Relaxed structures from a DFT study of CO adsorbed on Ir(111) precovered with 4.8 CH3C per nm²

They can include metastable forms and reference structures, such as a clean host or a free molecule. Learned potentials proposed many of the starting structures, and made any amorphous part.

A slab (C11H15Ir96O), relaxed in rev-vdW-DF2 with the first 64 atoms held:
123
Lattice="10.9144 0 0 -5.4572 9.4522 0 0 0 27.5" pbc="T T F"
Ir 1.364 0.788 6
Ir 4.093 0.788 6
Ir 6.822 0.788 6
Ir 9.55 0.788 6
Ir 0 3.151 6
Ir 2.729 3.151 6
Ir 5.457 3.151 6
Ir 8.186 3.151 6
Ir -1.364 5.514 6
Ir 1.364 5.514 6
Ir 4.093 5.514 6
Ir 6.822 5.514 6
Ir -2.729 7.877 6
Ir 0 7.877 6
Ir 2.729 7.877 6
Ir 5.457 7.877 6
Ir 0 0 8.228
Ir 2.729 0 8.228
Ir 5.457 0 8.228
Ir 8.186 0 8.228
Ir -1.364 2.363 8.228
Ir 1.364 2.363 8.228
Ir 4.093 2.363 8.228
Ir 6.822 2.363 8.228
Ir -2.729 4.726 8.228
Ir 0 4.726 8.228
Ir 2.729 4.726 8.228
Ir 5.457 4.726 8.228
Ir -4.093 7.089 8.228
Ir -1.364 7.089 8.228
Ir 1.364 7.089 8.228
Ir 4.093 7.089 8.228
Ir 0 1.575 10.456
Ir 2.729 1.575 10.456
Ir 5.457 1.575 10.456
Ir 8.186 1.575 10.456
Ir -1.364 3.938 10.456
Ir 1.364 3.938 10.456
Ir 4.093 3.938 10.456
Ir 6.822 3.938 10.456
Ir -2.729 6.301 10.456
Ir 0 6.301 10.456
Ir 2.729 6.301 10.456
Ir 5.457 6.301 10.456
Ir -4.093 8.665 10.456
Ir -1.364 8.665 10.456
Ir 1.364 8.665 10.456
Ir 4.093 8.665 10.456
Ir 1.364 0.788 12.684
Ir 4.093 0.788 12.684
Ir 6.822 0.788 12.684
Ir 9.55 0.788 12.684
Ir 0 3.151 12.684
Ir 2.729 3.151 12.684
Ir 5.457 3.151 12.684
Ir 8.186 3.151 12.684
Ir -1.364 5.514 12.684
Ir 1.364 5.514 12.684
Ir 4.093 5.514 12.684
Ir 6.822 5.514 12.684
Ir -2.729 7.877 12.684
Ir 0 7.877 12.684
Ir 2.729 7.877 12.684
Ir 5.457 7.877 12.684
Ir 0.008 0.001 14.873
Ir 2.724 0.006 14.906
Ir 8.187 0.01 14.876
Ir -1.361 2.365 14.909
Ir 1.382 2.353 14.95
Ir 4.085 2.364 14.906
Ir 6.821 2.364 14.876
Ir -2.716 4.718 14.896
Ir 0 4.722 14.909
Ir 2.731 4.718 14.873
Ir 5.453 4.718 14.892
Ir -4.088 7.097 14.892
Ir -1.365 7.089 14.876
Ir 1.356 7.083 14.876
Ir 4.11 7.079 14.918
Ir 0.012 9.445 14.906
Ir 5.457 1.556 17.147
Ir 4.095 3.959 17.133
Ir 5.517 6.267 17.071
Ir 1.427 8.628 17.062
Ir -4.11 8.652 17.133
Ir -1.348 8.674 17.147
Ir 8.162 1.554 17.152
Ir -1.322 3.914 17.171
Ir 6.827 3.974 17.164
Ir -2.756 6.279 17.164
Ir 0.006 6.333 17.152
Ir 2.722 6.332 17.153
Ir 4.063 8.655 17.153
Ir 2.8 1.534 17.334
Ir -0.013 1.584 17.254
Ir 1.351 3.945 17.254
C 6.819 2.372 18.41
C 2.801 4.781 18.447
C -1.373 7.087 18.41
C 5.446 9.362 18.447
C -0.037 3.172 18.543
C 2.999 1.418 19.144
C 6.784 2.363 19.901
C 2.922 4.897 19.929
C -1.383 7.123 19.901
C 5.405 9.2 19.929
C -0.117 3.218 20.027
H 3.854 5.427 20.186
H 5.415 8.128 20.187
H 9.94 0.193 20.339
O 3.132 1.339 20.301
H 6.844 1.329 20.282
H 5.847 2.814 20.267
H 7.628 2.943 20.31
H 2.074 5.47 20.34
H -1.462 6.102 20.31
H -0.458 7.588 20.281
H -2.243 7.707 20.267
H 0.813 0.227 20.413
H -1.031 2.715 20.381
H 2.942 3.907 20.413
H -0.136 4.262 20.381
H 0.749 2.717 20.492

A slab (C11H15Ir96O), relaxed in rev-vdW-DF2 with the first 64 atoms held:
123
Lattice="10.9144 0 0 -5.4572 9.4522 0 0 0 27.5" pbc="T T F"
Ir 1.364 0.788 6
Ir 4.093 0.788 6
Ir 6.822 0.788 6
Ir 9.55 0.788 6
Ir 0 3.151 6
Ir 2.729 3.151 6
Ir 5.457 3.151 6
Ir 8.186 3.151 6
Ir -1.364 5.514 6
Ir 1.364 5.514 6
Ir 4.093 5.514 6
Ir 6.822 5.514 6
Ir -2.729 7.877 6
Ir 0 7.877 6
Ir 2.729 7.877 6
Ir 5.457 7.877 6
Ir 0 0 8.228
Ir 2.729 0 8.228
Ir 5.457 0 8.228
Ir 8.186 0 8.228
Ir -1.364 2.363 8.228
Ir 1.364 2.363 8.228
Ir 4.093 2.363 8.228
Ir 6.822 2.363 8.228
Ir -2.729 4.726 8.228
Ir 0 4.726 8.228
Ir 2.729 4.726 8.228
Ir 5.457 4.726 8.228
Ir -4.093 7.089 8.228
Ir -1.364 7.089 8.228
Ir 1.364 7.089 8.228
Ir 4.093 7.089 8.228
Ir 0 1.575 10.456
Ir 2.729 1.575 10.456
Ir 5.457 1.575 10.456
Ir 8.186 1.575 10.456
Ir -1.364 3.938 10.456
Ir 1.364 3.938 10.456
Ir 4.093 3.938 10.456
Ir 6.822 3.938 10.456
Ir -2.729 6.301 10.456
Ir 0 6.301 10.456
Ir 2.729 6.301 10.456
Ir 5.457 6.301 10.456
Ir -4.093 8.665 10.456
Ir -1.364 8.665 10.456
Ir 1.364 8.665 10.456
Ir 4.093 8.665 10.456
Ir 1.364 0.788 12.684
Ir 4.093 0.788 12.684
Ir 6.822 0.788 12.684
Ir 9.55 0.788 12.684
Ir 0 3.151 12.684
Ir 2.729 3.151 12.684
Ir 5.457 3.151 12.684
Ir 8.186 3.151 12.684
Ir -1.364 5.514 12.684
Ir 1.364 5.514 12.684
Ir 4.093 5.514 12.684
Ir 6.822 5.514 12.684
Ir -2.729 7.877 12.684
Ir 0 7.877 12.684
Ir 2.729 7.877 12.684
Ir 5.457 7.877 12.684
Ir -0.003 0.006 14.898
Ir 2.729 0.003 14.908
Ir 5.466 0.001 14.879
Ir -1.363 2.362 14.917
Ir 1.37 2.362 14.872
Ir 4.088 2.357 14.894
Ir 6.833 2.353 14.896
Ir -0.008 4.727 14.869
Ir 2.73 4.729 14.937
Ir 5.46 4.735 14.886
Ir 8.188 4.719 14.877
Ir -4.088 7.092 14.894
Ir -1.353 7.089 14.921
Ir 1.369 7.086 14.898
Ir 4.085 7.077 14.883
Ir 2.729 9.448 14.908
Ir 2.73 1.613 17.146
Ir 1.329 3.939 17.143
Ir 4.178 3.927 17.075
Ir -1.366 3.98 17.145
Ir 0.069 6.246 17.062
Ir 5.421 6.304 17.06
Ir 1.345 8.652 17.15
Ir 8.237 1.546 17.181
Ir 5.464 1.603 17.155
Ir 6.807 3.91 17.16
Ir -4.048 8.599 17.164
Ir 4.162 8.664 17.154
Ir 0.01 1.561 17.258
Ir -2.719 6.305 17.27
Ir 2.742 6.301 17.325
Ir -1.372 8.662 17.26
C 5.52 0.045 18.454
C 9.53 0.726 18.502
C 1.437 2.409 18.464
C 8.174 4.644 18.459
C -2.76 7.891 18.546
C 2.741 6.33 19.157
C 5.611 0.123 19.94
C 1.528 2.521 19.947
C 8.171 4.508 19.943
C 9.498 0.605 19.986
C -2.88 7.95 20.027
H 6.49 0.719 20.235
H 2.452 3.051 20.234
H 8.138 3.443 20.224
H 8.632 0.006 20.307
H 10.408 0.1 20.349
H 0.668 3.084 20.346
O 2.73 6.35 20.32
H 4.716 0.613 20.358
H 1.535 1.524 20.418
H -1.835 4.959 20.378
H 7.287 5.002 20.379
H -3.816 7.469 20.357
H 0.247 8.569 20.382
H -2.89 8.996 20.373
H 9.44 1.596 20.466
H -2.035 7.436 20.516

A slab (C11H15Ir96O), relaxed in rev-vdW-DF2 with the first 64 atoms held:
123
Lattice="10.9144 0 0 -5.4572 9.4522 0 0 0 27.5" pbc="T T F"
Ir 1.364 0.788 6
Ir 4.093 0.788 6
Ir 6.822 0.788 6
Ir 9.55 0.788 6
Ir 0 3.151 6
Ir 2.729 3.151 6
Ir 5.457 3.151 6
Ir 8.186 3.151 6
Ir -1.364 5.514 6
Ir 1.364 5.514 6
Ir 4.093 5.514 6
Ir 6.822 5.514 6
Ir -2.729 7.877 6
Ir 0 7.877 6
Ir 2.729 7.877 6
Ir 5.457 7.877 6
Ir 0 0 8.228
Ir 2.729 0 8.228
Ir 5.457 0 8.228
Ir 8.186 0 8.228
Ir -1.364 2.363 8.228
Ir 1.364 2.363 8.228
Ir 4.093 2.363 8.228
Ir 6.822 2.363 8.228
Ir -2.729 4.726 8.228
Ir 0 4.726 8.228
Ir 2.729 4.726 8.228
Ir 5.457 4.726 8.228
Ir -4.093 7.089 8.228
Ir -1.364 7.089 8.228
Ir 1.364 7.089 8.228
Ir 4.093 7.089 8.228
Ir 0 1.575 10.456
Ir 2.729 1.575 10.456
Ir 5.457 1.575 10.456
Ir 8.186 1.575 10.456
Ir -1.364 3.938 10.456
Ir 1.364 3.938 10.456
Ir 4.093 3.938 10.456
Ir 6.822 3.938 10.456
Ir -2.729 6.301 10.456
Ir 0 6.301 10.456
Ir 2.729 6.301 10.456
Ir 5.457 6.301 10.456
Ir -4.093 8.665 10.456
Ir -1.364 8.665 10.456
Ir 1.364 8.665 10.456
Ir 4.093 8.665 10.456
Ir 1.364 0.788 12.684
Ir 4.093 0.788 12.684
Ir 6.822 0.788 12.684
Ir 9.55 0.788 12.684
Ir 0 3.151 12.684
Ir 2.729 3.151 12.684
Ir 5.457 3.151 12.684
Ir 8.186 3.151 12.684
Ir -1.364 5.514 12.684
Ir 1.364 5.514 12.684
Ir 4.093 5.514 12.684
Ir 6.822 5.514 12.684
Ir -2.729 7.877 12.684
Ir 0 7.877 12.684
Ir 2.729 7.877 12.684
Ir 5.457 7.877 12.684
Ir 2.731 0.008 14.886
Ir 5.467 0 14.875
Ir 8.183 0 14.908
Ir 6.853 2.345 14.938
Ir -1.366 2.366 14.908
Ir 1.36 2.36 14.873
Ir 4.089 2.362 14.878
Ir -2.724 4.718 14.875
Ir 0.002 4.725 14.91
Ir 2.736 4.722 14.929
Ir 5.456 4.73 14.878
Ir -1.349 7.08 14.895
Ir 1.366 7.088 14.91
Ir 4.094 7.094 14.873
Ir 6.816 7.083 14.886
Ir -5.447 9.446 14.914
Ir 0.019 1.561 17.146
Ir 2.737 1.579 17.14
Ir -1.383 3.944 17.139
Ir 4.174 3.891 17.071
Ir -2.723 6.343 17.148
Ir 5.458 6.293 17.14
Ir -4.037 8.632 17.064
Ir -1.398 8.639 17.147
Ir 1.35 8.678 17.139
Ir 4.115 8.656 17.146
Ir 5.437 1.609 17.165
Ir 6.782 3.939 17.165
Ir 0.052 6.271 17.176
Ir 8.246 1.541 17.333
Ir 1.375 3.942 17.267
Ir 2.731 6.29 17.268
C -2.739 4.748 18.401
C -0.025 9.45 18.401
C 1.384 2.279 18.46
C 1.336 5.53 18.55
C 4.176 7.114 18.46
C 8.462 1.415 19.142
C 1.391 2.12 19.941
C -2.761 4.829 19.892
C 4.317 7.188 19.941
C -0.106 9.429 19.892
C 1.265 5.571 20.035
H 4.457 0.527 20.228
H 1.412 1.049 20.205
H 7.229 5.326 20.228
H 5.255 7.705 20.205
O 8.622 1.319 20.294
H -1.904 5.42 20.253
H -0.189 8.39 20.253
H 6.238 0.44 20.353
H 0.487 2.566 20.39
H 2.28 2.604 20.38
H 8.196 3.829 20.353
H 0.354 5.065 20.394
H 4.341 6.176 20.38
H 1.249 6.613 20.395
H 3.479 7.749 20.39
H 2.137 5.067 20.484

A slab (C11H15Ir96O), relaxed in rev-vdW-DF2 with the first 64 atoms held:
123
Lattice="10.9144 0 0 -5.4572 9.4522 0 0 0 27.5" pbc="T T F"
Ir 1.364 0.788 6
Ir 4.093 0.788 6
Ir 6.822 0.788 6
Ir 9.55 0.788 6
Ir 0 3.151 6
Ir 2.729 3.151 6
Ir 5.457 3.151 6
Ir 8.186 3.151 6
Ir -1.364 5.514 6
Ir 1.364 5.514 6
Ir 4.093 5.514 6
Ir 6.822 5.514 6
Ir -2.729 7.877 6
Ir 0 7.877 6
Ir 2.729 7.877 6
Ir 5.457 7.877 6
Ir 0 0 8.228
Ir 2.729 0 8.228
Ir 5.457 0 8.228
Ir 8.186 0 8.228
Ir -1.364 2.363 8.228
Ir 1.364 2.363 8.228
Ir 4.093 2.363 8.228
Ir 6.822 2.363 8.228
Ir -2.729 4.726 8.228
Ir 0 4.726 8.228
Ir 2.729 4.726 8.228
Ir 5.457 4.726 8.228
Ir -4.093 7.089 8.228
Ir -1.364 7.089 8.228
Ir 1.364 7.089 8.228
Ir 4.093 7.089 8.228
Ir 0 1.575 10.456
Ir 2.729 1.575 10.456
Ir 5.457 1.575 10.456
Ir 8.186 1.575 10.456
Ir -1.364 3.938 10.456
Ir 1.364 3.938 10.456
Ir 4.093 3.938 10.456
Ir 6.822 3.938 10.456
Ir -2.729 6.301 10.456
Ir 0 6.301 10.456
Ir 2.729 6.301 10.456
Ir 5.457 6.301 10.456
Ir -4.093 8.665 10.456
Ir -1.364 8.665 10.456
Ir 1.364 8.665 10.456
Ir 4.093 8.665 10.456
Ir 1.364 0.788 12.684
Ir 4.093 0.788 12.684
Ir 6.822 0.788 12.684
Ir 9.55 0.788 12.684
Ir 0 3.151 12.684
Ir 2.729 3.151 12.684
Ir 5.457 3.151 12.684
Ir 8.186 3.151 12.684
Ir -1.364 5.514 12.684
Ir 1.364 5.514 12.684
Ir 4.093 5.514 12.684
Ir 6.822 5.514 12.684
Ir -2.729 7.877 12.684
Ir 0 7.877 12.684
Ir 2.729 7.877 12.684
Ir 5.457 7.877 12.684
Ir 2.726 0.016 14.903
Ir 5.463 0.009 14.904
Ir 8.192 0.01 14.888
Ir -1.364 2.365 14.907
Ir 1.379 2.351 14.941
Ir 4.085 2.37 14.907
Ir 6.825 2.361 14.87
Ir 0.006 4.716 14.896
Ir 2.739 4.718 14.876
Ir 5.458 4.721 14.92
Ir 8.178 4.721 14.9
Ir -1.361 7.094 14.867
Ir 1.367 7.079 14.884
Ir 4.108 7.086 14.894
Ir 6.818 7.088 14.909
Ir -5.452 9.448 14.877
Ir 5.479 1.563 17.138
Ir 8.167 1.556 17.142
Ir 4.064 3.941 17.131
Ir 2.742 6.336 17.145
Ir -0.038 6.351 17.061
Ir -1.358 8.622 17.066
Ir 1.393 8.606 17.071
Ir 4.071 8.645 17.143
Ir -4.073 8.663 17.149
Ir -0.007 1.587 17.245
Ir -1.286 3.938 17.162
Ir -2.688 6.271 17.174
Ir 5.508 6.271 17.183
Ir 1.355 3.947 17.257
Ir 6.839 3.937 17.252
Ir 2.825 1.515 17.351
C 2.789 4.788 18.448
C 5.453 9.37 18.436
C 6.831 2.285 18.462
C -0.029 3.173 18.542
C 6.87 5.558 18.5
C 3.004 1.421 19.162
C 6.789 2.147 19.944
C 2.891 4.917 19.931
C 5.378 9.239 19.92
C -0.135 3.243 20.024
C 6.944 5.643 19.986
H 6.815 1.081 20.227
H 3.791 5.495 20.194
H 5.294 8.176 20.2
H 9.943 0.308 20.305
O 3.132 1.365 20.32
H 2.015 5.453 20.332
H 7.01 6.694 20.308
H 0.813 0.207 20.412
H 5.864 2.588 20.351
H -1.041 2.721 20.371
H 7.649 2.656 20.412
H 2.954 3.932 20.42
H -0.194 4.294 20.354
H 7.842 5.12 20.355
H 0.735 2.774 20.514
H 6.058 5.182 20.456

A slab (C11H15Ir96O), relaxed in rev-vdW-DF2 with the first 64 atoms held:
123
Lattice="10.9144 0 0 -5.4572 9.4522 0 0 0 27.5" pbc="T T F"
Ir 1.364 0.788 6
Ir 4.093 0.788 6
Ir 6.822 0.788 6
Ir 9.55 0.788 6
Ir 0 3.151 6
Ir 2.729 3.151 6
Ir 5.457 3.151 6
Ir 8.186 3.151 6
Ir -1.364 5.514 6
Ir 1.364 5.514 6
Ir 4.093 5.514 6
Ir 6.822 5.514 6
Ir -2.729 7.877 6
Ir 0 7.877 6
Ir 2.729 7.877 6
Ir 5.457 7.877 6
Ir 0 0 8.228
Ir 2.729 0 8.228
Ir 5.457 0 8.228
Ir 8.186 0 8.228
Ir -1.364 2.363 8.228
Ir 1.364 2.363 8.228
Ir 4.093 2.363 8.228
Ir 6.822 2.363 8.228
Ir -2.729 4.726 8.228
Ir 0 4.726 8.228
Ir 2.729 4.726 8.228
Ir 5.457 4.726 8.228
Ir -4.093 7.089 8.228
Ir -1.364 7.089 8.228
Ir 1.364 7.089 8.228
Ir 4.093 7.089 8.228
Ir 0 1.575 10.456
Ir 2.729 1.575 10.456
Ir 5.457 1.575 10.456
Ir 8.186 1.575 10.456
Ir -1.364 3.938 10.456
Ir 1.364 3.938 10.456
Ir 4.093 3.938 10.456
Ir 6.822 3.938 10.456
Ir -2.729 6.301 10.456
Ir 0 6.301 10.456
Ir 2.729 6.301 10.456
Ir 5.457 6.301 10.456
Ir -4.093 8.665 10.456
Ir -1.364 8.665 10.456
Ir 1.364 8.665 10.456
Ir 4.093 8.665 10.456
Ir 1.364 0.788 12.684
Ir 4.093 0.788 12.684
Ir 6.822 0.788 12.684
Ir 9.55 0.788 12.684
Ir 0 3.151 12.684
Ir 2.729 3.151 12.684
Ir 5.457 3.151 12.684
Ir 8.186 3.151 12.684
Ir -1.364 5.514 12.684
Ir 1.364 5.514 12.684
Ir 4.093 5.514 12.684
Ir 6.822 5.514 12.684
Ir -2.729 7.877 12.684
Ir 0 7.877 12.684
Ir 2.729 7.877 12.684
Ir 5.457 7.877 12.684
Ir 5.456 0.001 14.894
Ir -1.351 2.351 14.898
Ir 1.364 2.356 14.911
Ir 4.097 2.359 14.871
Ir 6.819 2.354 14.888
Ir -2.723 4.729 14.89
Ir 0.002 4.725 14.879
Ir 2.722 4.723 14.879
Ir 5.473 4.719 14.924
Ir -4.09 7.087 14.873
Ir -1.368 7.091 14.881
Ir 1.376 7.093 14.924
Ir 4.091 7.098 14.874
Ir -5.456 9.447 14.919
Ir -2.718 9.447 14.937
Ir 2.728 9.451 14.884
Ir 5.455 1.613 17.131
Ir 6.886 3.901 17.069
Ir -2.736 6.295 17.128
Ir -0.01 6.285 17.141
Ir 2.805 6.261 17.069
Ir 0.051 1.543 17.179
Ir 8.199 1.603 17.161
Ir -1.391 3.907 17.172
Ir 1.376 3.967 17.154
Ir 4.086 3.969 17.164
Ir 5.436 6.298 17.168
Ir -1.289 8.616 17.152
Ir 4.051 8.642 17.161
Ir 2.728 1.573 17.253
Ir 1.361 8.643 17.306
Ir -4.082 8.669 17.254
C -0.002 4.711 18.417
C 8.26 0.056 18.476
C 1.348 0.801 18.544
C 4.168 2.415 18.456
C 6.839 7.002 18.452
C -0.086 8.497 18.766
C 4.31 2.473 19.938
C -0.003 4.763 19.906
C 6.884 6.857 19.934
C 8.325 0.129 19.961
C 1.305 0.833 20.03
O -0.163 8.473 19.956
H 5.231 3.018 20.203
H 6.901 5.789 20.206
H 9.19 0.734 20.275
H -0.079 3.748 20.33
H 0.922 5.237 20.274
H -0.861 5.355 20.268
H -3.124 7.337 20.341
H 0.419 0.299 20.407
H 7.411 0.591 20.366
H 4.373 1.458 20.365
H 1.266 1.872 20.396
H 3.455 3 20.392
H 5.997 7.318 20.401
H 2.957 8.57 20.394
H 2.202 0.352 20.455
